Relaxed structures from a DFT study of P on Si's site in NiSi (Pnma)

They can include metastable forms and reference structures, such as a clean host or a free molecule. Learned potentials proposed many of the starting structures, and made any amorphous part.

A periodic cell (Ni48PSi47), relaxed in PBEsol:
96
Lattice="0 0 -11.022 0 -10.0772 -5.511 -10.1986 0 -5.511" pbc="T T T"
Ni -10.157 -9.233 -21.019
Si -9.291 -9.235 -18.813
Si -9.283 -5.878 -18.814
Ni -7.695 -7.562 -18.261
Ni -5.15 -7.551 -17.57
Si -6.719 -9.254 -17.03
Si -6.74 -5.879 -17.015
Si -8.562 -7.564 -16.065
Si -3.468 -7.557 -16.054
Si -8.562 -4.206 -16.052
Si -8.562 -0.834 -16.052
Ni -5.05 -9.251 -15.512
Ni -10.152 -9.235 -15.504
Ni -10.157 -5.884 -15.508
Ni -5.053 -5.872 -15.499
Ni -10.142 -2.52 -15.497
Ni -7.597 -9.236 -14.817
Ni -2.505 -9.241 -14.817
Ni -7.608 -5.893 -14.813
Ni -2.506 -5.877 -14.808
Ni -7.602 -2.52 -14.809
Si -6.007 -7.563 -14.265
Si -0.917 -7.556 -14.261
Si -6.036 -4.21 -14.275
Si -6.036 -0.829 -14.275
Si -9.283 -9.239 -13.303
Si -4.188 -9.243 -13.301
Si -9.291 -5.881 -13.302
Si -4.195 -5.879 -13.29
Si -9.294 -2.52 -13.296
P -4.174 -2.52 -13.345
Ni -7.695 -7.554 -12.75
Ni -2.615 -4.173 -12.752
Ni -2.615 -0.866 -12.752
Ni -2.602 -7.557 -12.748
Ni -7.697 -4.192 -12.748
Ni -7.697 -0.847 -12.748
Ni -5.15 -7.565 -12.059
Ni -0.053 -7.553 -12.06
Ni -0.05 -4.2 -12.056
Ni -5.131 -4.136 -12.083
Ni -5.131 -0.904 -12.083
Si -6.74 -9.237 -11.504
Si -1.64 -9.233 -11.503
Si -6.719 -5.862 -11.519
Si -1.648 -5.869 -11.513
Si -6.765 -2.52 -11.478
Si -1.627 -2.52 -11.483
Si -8.562 -7.552 -10.554
Si -3.468 -7.559 -10.543
Si -8.565 -4.203 -10.541
Si -3.461 -4.19 -10.536
Si -8.565 -0.836 -10.541
Si -3.461 -0.85 -10.536
Ni -5.053 -9.244 -9.988
Ni -10.152 -5.881 -9.993
Ni -5.05 -5.866 -10.001
Ni -10.157 -2.52 -9.992
Ni -5.055 -2.52 -9.983
Ni -7.608 -9.224 -9.302
Ni -2.506 -9.239 -9.297
Ni -7.597 -5.88 -9.306
Ni -2.505 -5.876 -9.306
Ni -7.607 -2.52 -9.294
Ni -2.495 -2.52 -9.289
Si -6.007 -7.554 -8.754
Si -0.917 -7.56 -8.75
Si -6.015 -4.198 -8.743
Si -0.909 -4.203 -8.749
Si -6.015 -0.841 -8.743
Si -0.909 -0.836 -8.749
Si -4.195 -9.238 -7.779
Si -4.188 -5.874 -7.79
Si -9.295 -2.52 -7.789
Si -4.189 -2.52 -7.788
Ni -2.602 -7.559 -7.237
Ni -7.699 -4.196 -7.232
Ni -2.597 -4.202 -7.238
Ni -7.698 -0.843 -7.232
Ni -2.597 -0.838 -7.238
Ni -0.053 -7.563 -6.549
Ni -5.151 -4.196 -6.541
Ni -0.05 -4.204 -6.544
Ni -5.15 -0.843 -6.541
Ni -0.05 -0.836 -6.544
Si -1.648 -9.248 -6.002
Si -1.64 -5.884 -5.992
Si -6.736 -2.52 -5.984
Si -1.639 -2.52 -5.995
Si -3.454 -4.21 -5.05
Si -3.454 -0.829 -5.05
Ni -5.047 -2.52 -4.46
Ni -2.526 -2.52 -3.785
Si -0.914 -4.201 -3.237
Si -0.914 -0.838 -3.237
Ni -0.05 -0.839 -1.034
